Relaxed structures: P6/mmm TaB2(0001) on Im-3m W(100)

6 cells of TaB2(0001) on 5 of W(100), with [11-20] along [001]; the film is strained by +2.5% and −1.4% in the plane and −0.2% along its normal. The learned potential PET-MAD placed the film on the substrate, for up to three pairs of terminations. DFT then relaxed up to 6 Å on each side of the interface, with the rest of the substrate held and the rest of the film rigid, and the same atoms of each slab alone.

The interface (48 B, 24 Ta and 40 W atoms), relaxed in r2SCAN+rVV10:
112
Lattice="3.1589 0 0 0 15.7942 0 0 0 38.4" pbc="T T F"
W 1.586 1.579 6.917
W 1.586 4.738 6.917
W 1.586 7.897 6.917
W 1.586 11.056 6.917
W 1.586 14.214 6.917
W 0.002 0.001 8.312
W 0.002 3.159 8.312
W 0.002 6.318 8.312
W 0.002 9.477 8.312
W 0.002 12.636 8.312
W 1.58 1.579 9.962
W 1.58 4.738 9.962
W 1.58 7.897 9.962
W 1.58 11.056 9.962
W 1.58 14.215 9.962
W 0 0 11.506
W 0 3.159 11.506
W 0 6.318 11.506
W 0 9.477 11.506
W 0 12.635 11.506
W 1.585 1.594 13.109
W 1.579 4.736 13.133
W 1.571 7.878 13.108
W 1.572 11.049 13.081
W 1.583 14.218 13.082
W 3.146 9.475 14.635
W 3.156 12.631 14.621
W 0.006 15.786 14.637
W 0.017 3.164 14.71
W 3.139 6.303 14.708
W 1.548 11.073 16.21
W 1.6 14.182 16.213
W 1.603 1.52 16.263
W 1.55 7.942 16.259
W 1.576 4.732 16.369
W 0.183 2.929 17.845
W 2.975 6.536 17.843
W 0.004 9.62 17.775
W 3.154 12.62 17.762
W 3.134 15.625 17.777
Ta 0.859 11.234 19.931
Ta 2.278 13.983 19.932
Ta 0.842 0.875 20.036
Ta 2.293 8.541 20.023
Ta 2.318 3.445 20.181
Ta 0.821 5.964 20.175
B 2.373 12.168 21.549
B 0.77 9.52 21.599
B 2.378 10.395 21.569
B 0.765 13.042 21.551
B 0.758 14.813 21.572
B 2.366 15.689 21.604
B 2.373 1.642 21.657
B 0.773 2.522 21.705
B 0.771 4.263 21.737
B 2.367 5.151 21.736
B 2.364 6.892 21.697
B 0.763 7.771 21.65
Ta 0.791 0.749 23.305
Ta 2.349 3.387 23.348
Ta 0.789 6.028 23.347
Ta 2.345 8.665 23.301
Ta 0.795 11.29 23.261
Ta 2.342 13.917 23.262
B 2.358 1.636 24.939
B 0.779 2.512 24.939
B 0.778 4.269 24.939
B 2.359 5.145 24.939
B 2.358 6.901 24.939
B 0.779 7.777 24.939
B 0.778 9.534 24.939
B 2.359 10.41 24.939
B 2.358 12.166 24.939
B 0.779 13.042 24.939
B 0.778 14.798 24.939
B 2.359 15.674 24.939
Ta 0.778 0.758 26.59
Ta 2.358 3.39 26.59
Ta 0.778 6.023 26.59
Ta 2.358 8.655 26.59
Ta 0.778 11.288 26.59
Ta 2.358 13.92 26.59
B 2.357 1.635 28.224
B 0.779 2.513 28.224
B 0.778 4.267 28.224
B 2.358 5.145 28.224
B 2.357 6.9 28.224
B 0.779 7.778 28.224
B 0.778 9.532 28.224
B 2.358 10.41 28.224
B 2.357 12.164 28.224
B 0.779 13.043 28.224
B 0.778 14.797 28.224
B 2.358 15.675 28.224
Ta 0.779 0.756 29.855
Ta 2.358 3.389 29.855
Ta 0.779 6.021 29.855
Ta 2.358 8.653 29.855
Ta 0.779 11.286 29.855
Ta 2.358 13.918 29.855
B 2.36 1.629 31.475
B 0.781 2.516 31.475
B 0.78 4.262 31.475
B 2.361 5.148 31.475
B 2.36 6.894 31.475
B 0.781 7.78 31.475
B 0.78 9.526 31.475
B 2.361 10.413 31.475
B 2.36 12.159 31.475
B 0.781 13.045 31.475
B 0.78 14.791 31.475
B 2.361 15.678 31.475

The strained slab of P6/mmm TaB2(0001) alone (48 B and 24 Ta atoms), relaxed in r2SCAN+rVV10:
72
Lattice="3.1589 0 0 0 15.7942 0 0 0 25.6" pbc="T T F"
Ta 0.764 0.734 7.159
Ta 2.343 3.367 7.159
Ta 0.764 5.999 7.159
Ta 2.343 8.632 7.159
Ta 0.764 11.264 7.159
Ta 2.343 13.896 7.159
B 2.343 1.611 8.653
B 0.764 2.49 8.653
B 0.764 4.244 8.653
B 2.343 5.122 8.653
B 2.343 6.876 8.653
B 0.764 7.754 8.653
B 0.764 9.508 8.653
B 2.343 10.387 8.653
B 2.343 12.141 8.653
B 0.764 13.019 8.653
B 0.764 14.773 8.653
B 2.343 15.651 8.653
Ta 0.764 0.734 10.316
Ta 2.343 3.367 10.316
Ta 0.764 5.999 10.316
Ta 2.343 8.631 10.316
Ta 0.764 11.264 10.316
Ta 2.343 13.896 10.316
B 2.343 1.612 11.964
B 0.764 2.488 11.965
B 0.763 4.245 11.964
B 2.344 5.121 11.965
B 2.343 6.877 11.964
B 0.764 7.753 11.965
B 0.763 9.509 11.964
B 2.344 10.386 11.965
B 2.343 12.142 11.964
B 0.764 13.018 11.965
B 0.763 14.774 11.964
B 2.344 15.65 11.965
Ta 0.764 0.734 13.616
Ta 2.343 3.366 13.616
Ta 0.764 5.999 13.616
Ta 2.343 8.631 13.616
Ta 0.764 11.264 13.616
Ta 2.343 13.896 13.616
B 2.343 1.611 15.25
B 0.764 2.489 15.25
B 0.763 4.243 15.25
B 2.343 5.121 15.25
B 2.343 6.876 15.25
B 0.764 7.754 15.25
B 0.763 9.508 15.25
B 2.343 10.386 15.25
B 2.343 12.14 15.25
B 0.764 13.019 15.25
B 0.763 14.773 15.25
B 2.343 15.651 15.25
Ta 0.764 0.732 16.88
Ta 2.344 3.365 16.88
Ta 0.764 5.997 16.88
Ta 2.344 8.63 16.88
Ta 0.764 11.262 16.88
Ta 2.344 13.894 16.88
B 2.345 1.605 18.501
B 0.766 2.492 18.5
B 0.765 4.237 18.501
B 2.346 5.124 18.5
B 2.345 6.87 18.501
B 0.766 7.756 18.5
B 0.765 9.502 18.501
B 2.346 10.389 18.5
B 2.345 12.135 18.501
B 0.766 13.021 18.5
B 0.765 14.767 18.501
B 2.346 15.653 18.5

The interface (48 B, 24 Ta and 40 W atoms), relaxed in r2SCAN+rVV10:
112
Lattice="3.1589 0 0 0 15.7942 0 0 0 38.4" pbc="T T F"
W 1.586 1.579 7.069
W 1.586 4.738 7.069
W 1.586 7.897 7.069
W 1.586 11.056 7.069
W 1.586 14.214 7.069
W 0.002 0.001 8.464
W 0.002 3.159 8.464
W 0.002 6.318 8.464
W 0.002 9.477 8.464
W 0.002 12.636 8.464
W 1.58 1.579 10.115
W 1.58 4.738 10.115
W 1.58 7.897 10.115
W 1.58 11.056 10.115
W 1.58 14.215 10.115
W 0 0 11.659
W 0 3.159 11.659
W 0 6.318 11.659
W 0 9.477 11.659
W 0 12.635 11.659
W 1.579 11.047 13.229
W 1.579 14.224 13.229
W 1.579 1.578 13.272
W 1.579 4.739 13.272
W 1.579 7.9 13.272
W 3.158 12.636 14.728
W 3.158 0 14.843
W 3.158 3.148 14.823
W 3.158 6.33 14.823
W 3.158 9.478 14.843
W 1.578 11.083 16.335
W 1.578 14.19 16.335
W 1.579 4.739 16.425
W 1.578 1.52 16.459
W 1.578 7.958 16.459
W 3.158 12.637 17.745
W 3.158 3.099 17.895
W 3.158 6.38 17.895
W 3.157 9.727 18.285
W 3.157 15.547 18.284
B 3.156 1.345 19.849
B 1.577 3.839 19.75
B 1.577 5.641 19.75
B 3.156 8.136 19.849
B 1.577 10.817 19.753
B 3.156 11.704 19.794
B 3.156 13.571 19.794
B 1.577 14.458 19.752
B 1.577 0.447 19.861
B 1.577 9.033 19.861
B 3.156 3.017 20.066
B 3.156 6.463 20.066
Ta 3.156 10.006 21.504
Ta 1.577 12.638 21.473
Ta 3.156 15.269 21.504
Ta 1.577 2.104 21.6
Ta 3.156 4.74 21.573
Ta 1.577 7.377 21.6
B 1.577 10.891 23.127
B 3.156 11.765 23.125
B 3.156 13.51 23.125
B 1.577 14.384 23.127
B 1.577 0.333 23.154
B 3.156 1.22 23.169
B 3.156 2.982 23.189
B 1.577 3.867 23.165
B 1.577 5.614 23.165
B 3.156 6.499 23.19
B 3.156 8.26 23.169
B 1.577 9.148 23.154
Ta 1.577 2.108 24.799
Ta 3.156 4.74 24.799
Ta 1.577 7.373 24.799
Ta 3.156 10.005 24.799
Ta 1.577 12.638 24.799
Ta 3.156 15.27 24.799
B 1.576 0.354 26.449
B 3.157 1.23 26.45
B 3.156 2.986 26.449
B 1.577 3.862 26.45
B 1.576 5.619 26.449
B 3.157 6.495 26.45
B 3.156 8.251 26.449
B 1.577 9.127 26.45
B 1.576 10.883 26.449
B 3.157 11.759 26.45
B 3.156 13.516 26.449
B 1.577 14.392 26.45
Ta 1.576 2.107 28.095
Ta 3.156 4.739 28.095
Ta 1.576 7.372 28.095
Ta 3.156 10.004 28.095
Ta 1.576 12.636 28.095
Ta 3.156 15.269 28.095
B 1.576 0.354 29.764
B 3.155 1.229 29.763
B 3.155 2.986 29.764
B 1.575 3.861 29.763
B 1.576 5.619 29.764
B 3.155 6.494 29.763
B 3.155 8.251 29.764
B 1.575 9.126 29.763
B 1.576 10.884 29.764
B 3.155 11.759 29.763
B 3.155 13.516 29.764
B 1.575 14.391 29.763
Ta 1.575 2.108 31.314
Ta 3.155 4.74 31.314
Ta 1.575 7.372 31.314
Ta 3.155 10.005 31.314
Ta 1.575 12.637 31.314
Ta 3.155 15.27 31.314

The strained slab of P6/mmm TaB2(0001) alone (48 B and 24 Ta atoms), relaxed in r2SCAN+rVV10:
72
Lattice="3.1589 0 0 0 15.7942 0 0 0 25.6" pbc="T T F"
B 1.573 0.356 7.084
B 3.153 1.232 7.086
B 3.153 2.988 7.084
B 1.573 3.864 7.085
B 1.573 5.62 7.084
B 3.153 6.497 7.085
B 3.153 8.253 7.085
B 1.573 9.129 7.085
B 1.573 10.885 7.084
B 3.153 11.761 7.086
B 3.153 13.517 7.085
B 1.573 14.394 7.085
Ta 1.574 2.11 8.734
Ta 3.153 4.742 8.734
Ta 1.574 7.375 8.734
Ta 3.153 10.007 8.734
Ta 1.574 12.639 8.734
Ta 3.153 15.272 8.734
B 1.574 0.356 10.339
B 3.153 1.231 10.339
B 3.153 2.988 10.339
B 1.573 3.864 10.339
B 1.573 5.621 10.339
B 3.153 6.496 10.339
B 3.153 8.253 10.339
B 1.573 9.128 10.339
B 1.573 10.886 10.339
B 3.153 11.761 10.339
B 3.153 13.518 10.339
B 1.573 14.393 10.339
Ta 1.573 2.11 11.985
Ta 3.153 4.742 11.985
Ta 1.573 7.375 11.985
Ta 3.153 10.007 11.985
Ta 1.573 12.639 11.985
Ta 3.153 15.272 11.985
B 1.573 0.356 13.635
B 3.154 1.232 13.636
B 3.153 2.988 13.635
B 1.574 3.864 13.636
B 1.573 5.62 13.635
B 3.154 6.496 13.636
B 3.153 8.253 13.635
B 1.574 9.129 13.636
B 1.573 10.885 13.635
B 3.154 11.761 13.636
B 3.153 13.518 13.635
B 1.574 14.394 13.636
Ta 1.573 2.109 15.281
Ta 3.153 4.741 15.281
Ta 1.573 7.373 15.281
Ta 3.153 10.006 15.281
Ta 1.573 12.638 15.281
Ta 3.153 15.271 15.281
B 1.573 0.356 16.95
B 3.151 1.231 16.949
B 3.152 2.988 16.95
B 1.572 3.863 16.949
B 1.573 5.62 16.95
B 3.151 6.495 16.949
B 3.152 8.253 16.95
B 1.572 9.128 16.949
B 1.573 10.885 16.95
B 3.151 11.76 16.949
B 3.152 13.518 16.95
B 1.572 14.393 16.949
Ta 1.572 2.11 18.5
Ta 3.151 4.742 18.5
Ta 1.572 7.374 18.5
Ta 3.151 10.007 18.5
Ta 1.572 12.639 18.5
Ta 3.151 15.271 18.5
